Relaxed structures from a DFT study of these cases:
- MoF6 adsorbed on a full inhibitor layer of bis(dimethylamino)dimethylsilane (bound by SiMe2(NMe2)2 → SiC4H12N* + C2H6N*; 1.1 per nm²) on bare TiN(100)
- the reaction MoF6 → MoF5* + F* at a full inhibitor layer of bis(dimethylamino)dimethylsilane (bound by SiMe2(NMe2)2 → SiC4H12N* + C2H6N*; 1.1 per nm²) on bare TiN(100)
- MoF6 adsorbed on a full inhibitor layer of bis(dimethylamino)dimethylsilane (bound by SiMe2(NMe2)2 → SiC4H12N* + C2H6N*; 1.1 per nm²), less one molecule per cell, on bare TiN(100)
- the reaction MoF6 → MoF5* + F* at a full inhibitor layer of bis(dimethylamino)dimethylsilane (bound by SiMe2(NMe2)2 → SiC4H12N* + C2H6N*; 1.1 per nm²), less one molecule per cell, on bare TiN(100)
- the reaction MoF6 → MoF6* (between the inhibitors) at a full inhibitor layer of bis(dimethylamino)dimethylsilane (bound by SiMe2(NMe2)2 → SiC4H12N* + C2H6N*; 1.1 per nm²), less one molecule per cell, on bare TiN(100)

They can include metastable forms and reference structures, such as a clean host or a free molecule. Learned potentials proposed many of the starting structures, and made any amorphous part.

A slab (C12F6H36MoN84Si2Ti80), relaxed in r2SCAN+rVV10 with the first 80 atoms held:
221
Lattice="13.3585 0 0 0 13.3585 0 0 0 22.5" pbc="T T F"
N 0 0 6
N 6.679 0 6
Ti 4.676 0.668 6
Ti 11.355 0.668 6
N 2.672 1.336 6
N 9.351 1.336 6
Ti 0.668 2.004 6
Ti 7.347 2.004 6
N 5.343 2.672 6
N 12.023 2.672 6
Ti 3.34 3.34 6
Ti 10.019 3.34 6
N 1.336 4.008 6
N 8.015 4.008 6
Ti 6.011 4.676 6
Ti 12.691 4.676 6
N 4.008 5.343 6
N 10.687 5.343 6
Ti 2.004 6.011 6
Ti 8.683 6.011 6
N 0 6.679 6
N 6.679 6.679 6
Ti 4.676 7.347 6
Ti 11.355 7.347 6
N 2.672 8.015 6
N 9.351 8.015 6
Ti 0.668 8.683 6
Ti 7.347 8.683 6
N 5.343 9.351 6
N 12.023 9.351 6
Ti 3.34 10.019 6
Ti 10.019 10.019 6
N 1.336 10.687 6
N 8.015 10.687 6
Ti 6.011 11.355 6
Ti 12.691 11.355 6
N 4.008 12.023 6
N 10.687 12.023 6
Ti 2.004 12.691 6
Ti 8.683 12.691 6
Ti 0 0 8.112
Ti 6.679 0 8.112
N 4.676 0.668 8.112
N 11.355 0.668 8.112
Ti 2.672 1.336 8.112
Ti 9.351 1.336 8.112
N 0.668 2.004 8.112
N 7.347 2.004 8.112
Ti 5.343 2.672 8.112
Ti 12.023 2.672 8.112
N 3.34 3.34 8.112
N 10.019 3.34 8.112
Ti 1.336 4.008 8.112
Ti 8.015 4.008 8.112
N 6.011 4.676 8.112
N 12.691 4.676 8.112
Ti 4.008 5.343 8.112
Ti 10.687 5.343 8.112
N 2.004 6.011 8.112
N 8.683 6.011 8.112
Ti 0 6.679 8.112
Ti 6.679 6.679 8.112
N 4.676 7.347 8.112
N 11.355 7.347 8.112
Ti 2.672 8.015 8.112
Ti 9.351 8.015 8.112
N 0.668 8.683 8.112
N 7.347 8.683 8.112
Ti 5.343 9.351 8.112
Ti 12.023 9.351 8.112
N 3.34 10.019 8.112
N 10.019 10.019 8.112
Ti 1.336 10.687 8.112
Ti 8.015 10.687 8.112
N 6.011 11.355 8.112
N 12.691 11.355 8.112
Ti 4.008 12.023 8.112
Ti 10.687 12.023 8.112
N 2.004 12.691 8.112
N 8.683 12.691 8.112
Ti 4.698 0.668 10.242
Ti 11.391 0.656 10.202
N 2.678 1.332 10.235
N 9.365 1.34 10.234
Ti 0.662 1.978 10.215
Ti 7.335 1.989 10.221
N 5.343 2.672 10.226
N 12.026 2.674 10.236
Ti 3.336 3.341 10.207
Ti 10.03 3.362 10.232
N 8.014 4.014 10.231
Ti 5.993 4.676 10.215
Ti 12.688 4.693 10.225
Ti 8.72 6.031 10.227
N 0.003 6.675 10.239
N 6.678 6.682 10.235
Ti 11.35 7.332 10.217
Ti 4.653 7.366 10.217
N 9.34 8.022 10.23
Ti 0.671 8.657 10.2
Ti 7.308 8.697 10.222
N 12.023 9.354 10.241
Ti 3.379 9.989 10.215
Ti 10.013 10.001 10.224
N 1.343 10.679 10.234
N 8.015 10.688 10.229
Ti 6.009 11.35 10.226
Ti 12.698 11.382 10.212
N 4.001 12.018 10.247
N 10.681 12.022 10.236
Ti 1.975 12.7 10.207
Ti 8.664 12.702 10.224
N 0.002 13.356 10.249
N 6.678 13.353 10.236
N 1.333 4.005 10.266
N 4.01 5.343 10.252
N 10.692 5.345 10.251
Ti 2.029 6.03 10.283
N 2.666 8.018 10.278
N 5.342 9.353 10.251
Ti 2.596 1.336 12.217
Ti 9.367 1.365 12.218
Ti 12.037 2.655 12.225
Ti 5.381 2.754 12.232
Ti 8.026 4.012 12.209
Ti 6.667 6.661 12.21
Ti 9.274 8.053 12.25
Ti 12.036 9.422 12.22
Ti 1.323 10.696 12.207
Ti 8.01 10.688 12.216
Ti 3.989 11.954 12.22
Ti 10.668 12.032 12.222
N 11.346 0.668 12.344
N 3.341 3.293 12.274
Ti 1.327 3.953 12.346
N 6.036 4.678 12.349
N 12.675 4.658 12.32
Ti 0.009 6.668 12.292
N 4.706 7.337 12.297
N 0.632 8.707 12.266
N 6.009 11.368 12.329
N 2.02 12.674 12.337
Ti 6.803 13.34 12.307
N 0.67 1.996 12.356
N 7.356 2.014 12.355
N 10.023 3.324 12.405
Ti 10.65 5.248 12.352
Ti 4.015 5.353 12.375
N 2.021 6.004 12.359
N 8.675 6.019 12.352
N 7.331 8.692 12.362
N 3.34 10.043 12.355
N 10.015 10.033 12.369
N 12.684 11.34 12.362
N 8.709 12.693 12.385
Ti 2.656 8.03 12.477
Ti 5.344 9.347 12.614
Ti 13.354 13.33 12.551
N 4.671 0.668 12.673
N 11.357 7.398 12.767
F 1.467 4.281 14.338
F 3.871 4.917 14.308
F 0.275 6.525 14.266
H 8.505 8.164 14.332
Si 5.009 0.779 14.387
F 2.085 8.275 14.402
H 5.67 3.3 14.544
Mo 2.295 6.222 14.466
Si 11.004 7.264 14.488
N 0.013 13.326 14.505
N 6.651 0.079 14.617
N 5.213 9.301 14.552
N 10.631 5.508 14.686
H 7.633 1.947 14.822
H 12.936 1.998 14.76
H 8.524 5.767 14.814
H 6.606 7.731 14.762
H 3.425 10.355 14.838
H 0.881 11.428 14.775
H 6.076 11.399 14.782
C 9.43 8.211 14.914
H 8.667 0.517 15.011
C 5.085 2.521 15.049
H 12.624 4.797 14.968
H 9.692 9.266 15.025
H 9.113 4.117 15.093
H 7.787 11.73 15.066
H 3.466 12.275 15.101
C 7.677 0.94 15.226
H 4.078 2.921 15.156
H 11.33 3.612 15.248
C 6.768 12.106 15.23
H 2.758 0.51 15.275
C 12.806 1.044 15.281
C 9.318 5.18 15.269
F 3.841 6.961 15.294
H 12.869 8.701 15.274
C 0.232 12.142 15.297
C 11.629 4.658 15.374
C 6.135 8.524 15.353
C 4.202 9.867 15.424
C 3.689 13.3 15.39
H 11.727 0.904 15.479
H 12.654 11.606 15.533
C 12.166 8.009 15.75
H 6.94 9.149 15.772
H 9.133 7.845 15.902
H 3.72 9.079 16.008
H 5.52 2.451 16.052
H 4.635 10.594 16.127
H 5.614 8.031 16.177
H 7.564 0.983 16.317
H 13.305 1.148 16.255
F 1.702 6.148 16.317
H 12.79 7.278 16.262
H 6.605 12.153 16.314
H 0.722 12.378 16.252
H 11.654 4.874 16.448
H 9.31 5.343 16.355
H 11.58 8.568 16.484
H 3.947 13.294 16.454

A slab (C12F6H36MoN84Si2Ti80, net moment 2 μB), relaxed in r2SCAN+rVV10 with the first 80 atoms held:
221
Lattice="13.3585 0 0 0 13.3585 0 0 0 22.5" pbc="T T F"
N 0 0 6
N 6.679 0 6
Ti 4.676 0.668 6
Ti 11.355 0.668 6
N 2.672 1.336 6
N 9.351 1.336 6
Ti 0.668 2.004 6
Ti 7.347 2.004 6
N 5.343 2.672 6
N 12.023 2.672 6
Ti 3.34 3.34 6
Ti 10.019 3.34 6
N 1.336 4.008 6
N 8.015 4.008 6
Ti 6.011 4.676 6
Ti 12.691 4.676 6
N 4.008 5.343 6
N 10.687 5.343 6
Ti 2.004 6.011 6
Ti 8.683 6.011 6
N 0 6.679 6
N 6.679 6.679 6
Ti 4.676 7.347 6
Ti 11.355 7.347 6
N 2.672 8.015 6
N 9.351 8.015 6
Ti 0.668 8.683 6
Ti 7.347 8.683 6
N 5.343 9.351 6
N 12.023 9.351 6
Ti 3.34 10.019 6
Ti 10.019 10.019 6
N 1.336 10.687 6
N 8.015 10.687 6
Ti 6.011 11.355 6
Ti 12.691 11.355 6
N 4.008 12.023 6
N 10.687 12.023 6
Ti 2.004 12.691 6
Ti 8.683 12.691 6
Ti 0 0 8.112
Ti 6.679 0 8.112
N 4.676 0.668 8.112
N 11.355 0.668 8.112
Ti 2.672 1.336 8.112
Ti 9.351 1.336 8.112
N 0.668 2.004 8.112
N 7.347 2.004 8.112
Ti 5.343 2.672 8.112
Ti 12.023 2.672 8.112
N 3.34 3.34 8.112
N 10.019 3.34 8.112
Ti 1.336 4.008 8.112
Ti 8.015 4.008 8.112
N 6.011 4.676 8.112
N 12.691 4.676 8.112
Ti 4.008 5.343 8.112
Ti 10.687 5.343 8.112
N 2.004 6.011 8.112
N 8.683 6.011 8.112
Ti 0 6.679 8.112
Ti 6.679 6.679 8.112
N 4.676 7.347 8.112
N 11.355 7.347 8.112
Ti 2.672 8.015 8.112
Ti 9.351 8.015 8.112
N 0.668 8.683 8.112
N 7.347 8.683 8.112
Ti 5.343 9.351 8.112
Ti 12.023 9.351 8.112
N 3.34 10.019 8.112
N 10.019 10.019 8.112
Ti 1.336 10.687 8.112
Ti 8.015 10.687 8.112
N 6.011 11.355 8.112
N 12.691 11.355 8.112
Ti 4.008 12.023 8.112
Ti 10.687 12.023 8.112
N 2.004 12.691 8.112
N 8.683 12.691 8.112
N 0.001 -0.001 10.248
Ti 4.697 0.666 10.238
Ti 11.39 0.655 10.202
N 2.678 1.332 10.234
N 9.364 1.341 10.235
Ti 0.662 1.985 10.218
Ti 7.335 1.988 10.222
N 5.343 2.67 10.222
N 12.025 2.677 10.238
Ti 3.339 3.34 10.21
Ti 10.031 3.365 10.231
N 8.016 4.013 10.228
Ti 5.993 4.671 10.219
Ti 12.686 4.701 10.232
N 4.002 5.348 10.239
Ti 8.718 6.031 10.228
N -0.001 6.679 10.247
N 6.679 6.679 10.226
Ti 11.359 7.33 10.184
Ti 4.662 7.367 10.205
N 9.348 8.021 10.231
Ti 0.665 8.66 10.214
Ti 7.315 8.695 10.212
N 5.341 9.354 10.25
N 12.024 9.352 10.247
Ti 3.373 9.998 10.224
Ti 10.019 10.001 10.226
N 1.342 10.679 10.238
N 8.016 10.688 10.23
Ti 6.006 11.348 10.23
Ti 12.698 11.381 10.213
N 4.002 12.022 10.247
N 10.681 12.022 10.237
Ti 1.975 12.701 10.206
Ti 8.662 12.702 10.227
N 6.678 13.352 10.241
N 1.332 4.004 10.254
N 10.693 5.35 10.254
Ti 2.001 6.013 10.268
N 2.665 8.013 10.252
Ti 2.589 1.344 12.214
Ti 9.367 1.367 12.219
Ti 12.044 2.657 12.226
Ti 5.377 2.758 12.23
Ti 8.015 4.014 12.208
Ti 6.665 6.659 12.205
Ti 9.275 8.056 12.247
Ti 12.04 9.414 12.232
Ti 1.318 10.693 12.214
Ti 8.011 10.69 12.216
Ti 3.985 11.935 12.226
Ti 10.668 12.031 12.223
N 11.346 0.672 12.344
N 0.665 1.989 12.345
N 3.351 3.307 12.296
Ti 1.334 3.965 12.325
N 12.677 4.663 12.333
Ti 4.032 5.326 12.308
N 8.674 6.021 12.345
Ti 0.036 6.665 12.32
N 4.685 7.333 12.275
Ti 2.683 8.08 12.332
N 0.652 8.71 12.316
N 7.34 8.686 12.337
N 2.019 12.678 12.337
Ti 6.801 13.344 12.315
N 7.355 2.014 12.357
N 10.02 3.329 12.401
N 6.027 4.684 12.359
Ti 10.643 5.253 12.358
N 3.34 10.031 12.373
N 10.015 10.034 12.368
N 12.681 11.342 12.364
N 6.008 11.358 12.35
N 8.707 12.695 12.392
N 2.013 6.001 12.473
Ti 5.371 9.324 12.605
Ti 13.353 13.335 12.553
N 4.662 0.668 12.659
N 11.349 7.411 12.821
F 3.963 5.301 14.32
F 0.201 6.587 14.315
F 2.525 7.913 14.337
H 8.45 8.255 14.324
Si 4.965 0.796 14.375
F 1.494 4.029 14.355
H 5.547 3.343 14.504
Si 10.938 7.261 14.522
H 6.625 7.401 14.5
N 5.314 9.064 14.534
N 0.01 13.339 14.507
N 6.613 0.127 14.632
N 10.546 5.504 14.684
H 7.561 2.01 14.834
H 12.941 2.015 14.756
H 8.443 5.79 14.801
Mo 2.086 5.963 14.812
H 0.875 11.443 14.787
H 6.042 11.45 14.811
C 9.367 8.24 14.921
C 4.96 2.559 15.002
H 3.934 2.931 15.04
H 9.006 4.123 15.043
H 12.526 4.762 14.967
H 3.677 10.304 14.953
H 8.616 0.601 15.058
H 9.672 9.28 15.064
H 7.744 11.783 15.123
H 3.559 12.206 15.128
H 2.703 0.377 15.222
H 11.215 3.593 15.227
C 9.225 5.18 15.246
C 5.917 7.91 15.168
C 7.615 1.008 15.251
C 12.801 1.061 15.276
C 0.213 12.153 15.3
C 6.724 12.162 15.265
C 11.528 4.633 15.366
H 12.762 8.666 15.45
C 3.68 13.261 15.378
H 11.72 0.926 15.465
H 5.155 7.185 15.475
C 4.391 9.669 15.478
H 12.631 11.615 15.516
H 9.044 7.862 15.897
C 12.045 7.951 15.866
H 5.341 2.542 16.028
H 3.815 8.902 16.004
H 6.497 8.195 16.06
H 4.915 10.272 16.234
H 7.48 1.061 16.338
H 13.293 1.166 16.253
H 9.21 5.314 16.336
F 1.026 5.459 16.328
F 3.179 6.509 16.283
H 6.534 12.22 16.344
H 0.684 12.388 16.265
H 11.562 4.837 16.442
H 12.636 7.185 16.367
H 3.914 13.317 16.446
H 11.432 8.476 16.602

A slab (C12F6H36MoN84Si2Ti80), relaxed in r2SCAN+rVV10 with the first 80 atoms held:
221
Lattice="13.3585 0 0 0 13.3585 0 0 0 22.5" pbc="T T F"
N 0 0 6
N 6.679 0 6
Ti 4.676 0.668 6
Ti 11.355 0.668 6
N 2.672 1.336 6
N 9.351 1.336 6
Ti 0.668 2.004 6
Ti 7.347 2.004 6
N 5.343 2.672 6
N 12.023 2.672 6
Ti 3.34 3.34 6
Ti 10.019 3.34 6
N 1.336 4.008 6
N 8.015 4.008 6
Ti 6.011 4.676 6
Ti 12.691 4.676 6
N 4.008 5.343 6
N 10.687 5.343 6
Ti 2.004 6.011 6
Ti 8.683 6.011 6
N 0 6.679 6
N 6.679 6.679 6
Ti 4.676 7.347 6
Ti 11.355 7.347 6
N 2.672 8.015 6
N 9.351 8.015 6
Ti 0.668 8.683 6
Ti 7.347 8.683 6
N 5.343 9.351 6
N 12.023 9.351 6
Ti 3.34 10.019 6
Ti 10.019 10.019 6
N 1.336 10.687 6
N 8.015 10.687 6
Ti 6.011 11.355 6
Ti 12.691 11.355 6
N 4.008 12.023 6
N 10.687 12.023 6
Ti 2.004 12.691 6
Ti 8.683 12.691 6
Ti 0 0 8.112
Ti 6.679 0 8.112
N 4.676 0.668 8.112
N 11.355 0.668 8.112
Ti 2.672 1.336 8.112
Ti 9.351 1.336 8.112
N 0.668 2.004 8.112
N 7.347 2.004 8.112
Ti 5.343 2.672 8.112
Ti 12.023 2.672 8.112
N 3.34 3.34 8.112
N 10.019 3.34 8.112
Ti 1.336 4.008 8.112
Ti 8.015 4.008 8.112
N 6.011 4.676 8.112
N 12.691 4.676 8.112
Ti 4.008 5.343 8.112
Ti 10.687 5.343 8.112
N 2.004 6.011 8.112
N 8.683 6.011 8.112
Ti 0 6.679 8.112
Ti 6.679 6.679 8.112
N 4.676 7.347 8.112
N 11.355 7.347 8.112
Ti 2.672 8.015 8.112
Ti 9.351 8.015 8.112
N 0.668 8.683 8.112
N 7.347 8.683 8.112
Ti 5.343 9.351 8.112
Ti 12.023 9.351 8.112
N 3.34 10.019 8.112
N 10.019 10.019 8.112
Ti 1.336 10.687 8.112
Ti 8.015 10.687 8.112
N 6.011 11.355 8.112
N 12.691 11.355 8.112
Ti 4.008 12.023 8.112
Ti 10.687 12.023 8.112
N 2.004 12.691 8.112
N 8.683 12.691 8.112
Ti 4.684 0.661 10.161
Ti 11.392 0.657 10.2
N 9.36 1.339 10.233
Ti 0.685 1.979 10.229
Ti 7.322 1.984 10.211
N 12.03 2.671 10.234
Ti 10.026 3.361 10.227
N 8.007 4.008 10.226
Ti 5.986 4.682 10.206
Ti 12.7 4.688 10.231
N 4.003 5.345 10.247
N 10.684 5.345 10.241
Ti 2.015 5.992 10.2
Ti 8.676 6.032 10.211
N 0.007 6.679 10.227
Ti 11.347 7.332 10.246
Ti 4.693 7.35 10.223
N 2.674 8.021 10.233
N 9.338 8.021 10.235
Ti 0.654 8.676 10.224
Ti 7.305 8.681 10.217
N 12.022 9.359 10.234
Ti 3.394 10.031 10.222
Ti 10.023 10.008 10.221
N 1.347 10.686 10.235
N 8.013 10.682 10.236
Ti 6.006 11.361 10.235
Ti 12.698 11.386 10.206
N 4.008 12.038 10.25
N 10.678 12.027 10.233
Ti 1.99 12.71 10.217
Ti 8.656 12.703 10.224
N 6.667 13.357 10.246
N 0.006 0.004 10.251
N 2.688 1.325 10.279
N 5.34 2.662 10.271
Ti 3.327 3.345 10.321
N 1.335 3.999 10.257
N 6.679 6.677 10.259
N 5.344 9.354 10.255
Ti 9.358 1.365 12.213
Ti 12.034 2.656 12.216
Ti 8.03 4.014 12.202
Ti 0.07 6.68 12.222
Ti 2.68 8.067 12.214
Ti 9.276 8.052 12.223
Ti 12.044 9.433 12.216
Ti 1.328 10.69 12.206
Ti 8.019 10.696 12.221
Ti 10.662 12.035 12.218
N 11.342 0.674 12.335
N 0.639 1.996 12.336
N 7.359 2.016 12.347
N 3.362 3.299 12.278
N 6.018 4.678 12.29
N 12.662 4.691 12.321
Ti 10.635 5.233 12.316
N 8.689 6.015 12.314
N 1.979 6.063 12.297
N 4.664 7.355 12.274
N 3.341 10.02 12.339
N 6.023 11.354 12.333
Ti 4.014 11.942 12.28
N 2.007 12.68 12.332
Ti 6.779 13.343 12.346
Ti 2.567 1.301 12.388
Ti 5.442 2.733 12.356
N 10.02 3.319 12.391
Ti 1.366 4.024 12.436
Ti 3.945 5.344 12.416
N 0.665 8.698 12.376
N 7.355 8.693 12.373
N 10.02 10.024 12.381
N 12.681 11.347 12.355
N 8.706 12.694 12.376
Ti 6.664 6.635 12.472
Ti 5.376 9.306 12.593
Ti 13.319 13.308 12.591
N 11.35 7.366 12.668
N 4.691 0.66 12.888
F 5.19 3.026 14.341
Mo 3.179 3.625 14.296
F 6.714 6.522 14.294
H 3.956 11.151 14.333
F 2.563 1.623 14.398
F 1.216 4.196 14.444
F 3.853 5.54 14.416
Si 11.344 7.068 14.391
H 3.093 8.928 14.524
N 5.203 9.119 14.531
N 13.296 13.264 14.526
Si 4.926 0.259 14.603
N 10.681 5.423 14.625
N 6.726 13.3 14.591
H 13.053 1.978 14.728
H 0.47 6.48 14.675
H 6.508 11.222 14.745
H 8.642 6.034 14.845
H 0.464 11.242 14.78
H 8.598 0.849 14.924
H 7.221 1.981 14.917
H 12.56 4.453 14.87
H 9.211 8.3 14.921
H 8.182 11.816 14.938
H 8.943 4.306 15.025
C 3.941 12.053 14.957
H 11.126 3.423 15.065
C 13.064 7.126 15.129
H 0.091 8.148 15.132
C 3.966 8.659 15.135
H 7.234 9.18 15.074
H 2.907 12.38 15.089
C 7.548 0.989 15.22
C 9.345 5.306 15.235
H 10.633 9.302 15.208
C 7.123 12.012 15.162
C 12.97 1.066 15.322
C 11.549 4.415 15.258
H 3.977 7.573 15.288
C 10.245 8.284 15.289
C 0.097 12.098 15.357
C 6.257 8.983 15.518
H 11.949 1.004 15.738
H 12.503 11.787 15.824
H 6.279 7.97 15.932
H 4.294 11.676 15.921
H 3.801 9.137 16.113
H 0.309 1.185 16.162
F 3.139 3.678 16.226
H 13.007 6.783 16.168
H 0.808 12.281 16.176
H 7.501 0.92 16.312
C 4.684 1.108 16.251
H 11.58 4.553 16.346
H 9.407 5.407 16.326
H 10.186 8.021 16.349
H 7.013 12.006 16.255
H 5.157 2.074 16.39
H 6.107 9.686 16.352
H 3.631 1.221 16.5
H 5.124 0.399 16.965

A slab (C12F6H36MoN84Si2Ti80, net moment 1.2 μB), relaxed in r2SCAN+rVV10 with the first 80 atoms held:
221
Lattice="13.3585 0 0 0 13.3585 0 0 0 22.5" pbc="T T F"
N 0 0 6
N 6.679 0 6
Ti 4.676 0.668 6
Ti 11.355 0.668 6
N 2.672 1.336 6
N 9.351 1.336 6
Ti 0.668 2.004 6
Ti 7.347 2.004 6
N 5.343 2.672 6
N 12.023 2.672 6
Ti 3.34 3.34 6
Ti 10.019 3.34 6
N 1.336 4.008 6
N 8.015 4.008 6
Ti 6.011 4.676 6
Ti 12.691 4.676 6
N 4.008 5.343 6
N 10.687 5.343 6
Ti 2.004 6.011 6
Ti 8.683 6.011 6
N 0 6.679 6
N 6.679 6.679 6
Ti 4.676 7.347 6
Ti 11.355 7.347 6
N 2.672 8.015 6
N 9.351 8.015 6
Ti 0.668 8.683 6
Ti 7.347 8.683 6
N 5.343 9.351 6
N 12.023 9.351 6
Ti 3.34 10.019 6
Ti 10.019 10.019 6
N 1.336 10.687 6
N 8.015 10.687 6
Ti 6.011 11.355 6
Ti 12.691 11.355 6
N 4.008 12.023 6
N 10.687 12.023 6
Ti 2.004 12.691 6
Ti 8.683 12.691 6
Ti 0 0 8.112
Ti 6.679 0 8.112
N 4.676 0.668 8.112
N 11.355 0.668 8.112
Ti 2.672 1.336 8.112
Ti 9.351 1.336 8.112
N 0.668 2.004 8.112
N 7.347 2.004 8.112
Ti 5.343 2.672 8.112
Ti 12.023 2.672 8.112
N 3.34 3.34 8.112
N 10.019 3.34 8.112
Ti 1.336 4.008 8.112
Ti 8.015 4.008 8.112
N 6.011 4.676 8.112
N 12.691 4.676 8.112
Ti 4.008 5.343 8.112
Ti 10.687 5.343 8.112
N 2.004 6.011 8.112
N 8.683 6.011 8.112
Ti 0 6.679 8.112
Ti 6.679 6.679 8.112
N 4.676 7.347 8.112
N 11.355 7.347 8.112
Ti 2.672 8.015 8.112
Ti 9.351 8.015 8.112
N 0.668 8.683 8.112
N 7.347 8.683 8.112
Ti 5.343 9.351 8.112
Ti 12.023 9.351 8.112
N 3.34 10.019 8.112
N 10.019 10.019 8.112
Ti 1.336 10.687 8.112
Ti 8.015 10.687 8.112
N 6.011 11.355 8.112
N 12.691 11.355 8.112
Ti 4.008 12.023 8.112
Ti 10.687 12.023 8.112
N 2.004 12.691 8.112
N 8.683 12.691 8.112
Ti 4.681 0.663 10.157
Ti 11.39 0.655 10.196
N 9.357 1.34 10.234
Ti 0.684 1.973 10.227
Ti 7.314 1.986 10.219
N 12.029 2.669 10.232
Ti 10.024 3.358 10.222
N 8.008 4.007 10.227
Ti 5.99 4.683 10.206
Ti 12.692 4.688 10.225
N 4.005 5.347 10.243
N 10.682 5.344 10.237
Ti 2.013 5.999 10.208
Ti 8.68 6.03 10.213
N 0.005 6.679 10.226
Ti 11.349 7.331 10.239
Ti 4.697 7.356 10.206
N 2.676 8.021 10.231
N 9.339 8.021 10.235
Ti 0.655 8.676 10.221
Ti 7.309 8.679 10.216
N 12.023 9.358 10.234
Ti 3.393 10.029 10.222
Ti 10.024 10.009 10.221
N 1.348 10.687 10.235
N 8.013 10.683 10.236
Ti 6.003 11.36 10.236
Ti 12.699 11.387 10.205
N 10.678 12.026 10.232
Ti 1.995 12.714 10.225
Ti 8.656 12.703 10.224
N 6.665 13.357 10.248
N 0.006 0.001 10.251
N 2.688 1.328 10.28
N 5.338 2.664 10.27
Ti 3.338 3.328 10.331
N 1.333 3.998 10.253
N 6.682 6.677 10.258
N 5.347 9.355 10.254
N 4.007 12.038 10.25
Ti 9.357 1.364 12.214
Ti 12.038 2.647 12.215
Ti 8.022 4.013 12.203
Ti 0.08 6.68 12.225
Ti 2.67 8.055 12.214
Ti 9.278 8.054 12.222
Ti 12.044 9.429 12.215
Ti 1.329 10.69 12.207
Ti 8.021 10.697 12.22
Ti 10.663 12.034 12.217
N 11.337 0.672 12.332
N 0.641 1.991 12.339
N 7.364 2.012 12.349
N 3.341 3.334 12.348
Ti 1.291 4.033 12.348
N 6.021 4.679 12.293
N 12.671 4.685 12.332
Ti 10.651 5.227 12.31
Ti 3.986 5.402 12.343
N 1.995 6.044 12.324
N 8.696 6.014 12.313
N 4.667 7.347 12.275
N 3.34 10.02 12.333
N 6.022 11.35 12.331
Ti 4.013 11.943 12.281
N 2.008 12.67 12.336
Ti 6.779 13.346 12.346
Ti 2.567 1.303 12.385
Ti 5.426 2.736 12.358
N 10.019 3.318 12.385
N 0.667 8.7 12.377
N 7.359 8.693 12.371
N 10.022 10.024 12.382
N 12.681 11.345 12.351
N 8.705 12.693 12.374
Ti 6.679 6.632 12.474
Ti 5.376 9.298 12.578
Ti 13.324 13.315 12.585
N 11.355 7.367 12.67
N 4.692 0.66 12.903
F 6.732 6.523 14.296
H 3.966 11.131 14.328
F 2.554 1.558 14.434
F 5.273 3.007 14.383
Mo 3.252 3.524 14.439
F 1.277 4.084 14.404
F 3.935 5.441 14.379
Si 11.353 7.061 14.39
H 3.077 8.91 14.497
N 5.188 9.097 14.516
N 13.288 13.259 14.522
Si 4.935 0.236 14.61
N 10.701 5.412 14.622
N 6.734 13.278 14.592
H 13.071 1.974 14.731
H 0.482 6.472 14.665
H 6.511 11.2 14.732
H 8.658 6.006 14.844
H 0.427 11.23 14.772
H 8.612 0.812 14.925
H 7.242 1.953 14.926
H 12.589 4.454 14.862
H 9.217 8.281 14.93
H 8.188 11.788 14.918
H 8.974 4.28 15.023
C 3.95 12.029 14.957
H 11.163 3.414 15.054
C 13.077 7.117 15.122
H 0.105 8.139 15.124
C 3.949 8.617 15.1
H 7.212 9.159 15.082
H 2.916 12.356 15.092
C 7.564 0.96 15.224
C 9.366 5.284 15.234
H 3.959 7.526 15.218
H 10.635 9.29 15.215
C 7.131 11.985 15.15
C 12.962 1.06 15.318
C 11.577 4.409 15.251
C 10.251 8.27 15.295
C 0.076 12.091 15.351
C 6.23 8.965 15.516
H 11.932 1.01 15.714
H 12.48 11.794 15.823
H 6.247 7.955 15.936
H 4.304 11.645 15.919
H 3.778 9.061 16.093
H 0.286 1.164 16.173
H 13.022 6.774 16.161
H 7.029 11.971 16.244
H 0.794 12.263 16.167
H 7.519 0.884 16.316
C 4.701 1.066 16.272
H 11.608 4.542 16.339
H 9.428 5.386 16.324
H 6.07 9.672 16.346
H 5.173 2.03 16.426
F 3.169 3.636 16.356
H 10.196 8.005 16.355
H 3.651 1.16 16.54
H 5.156 0.348 16.969
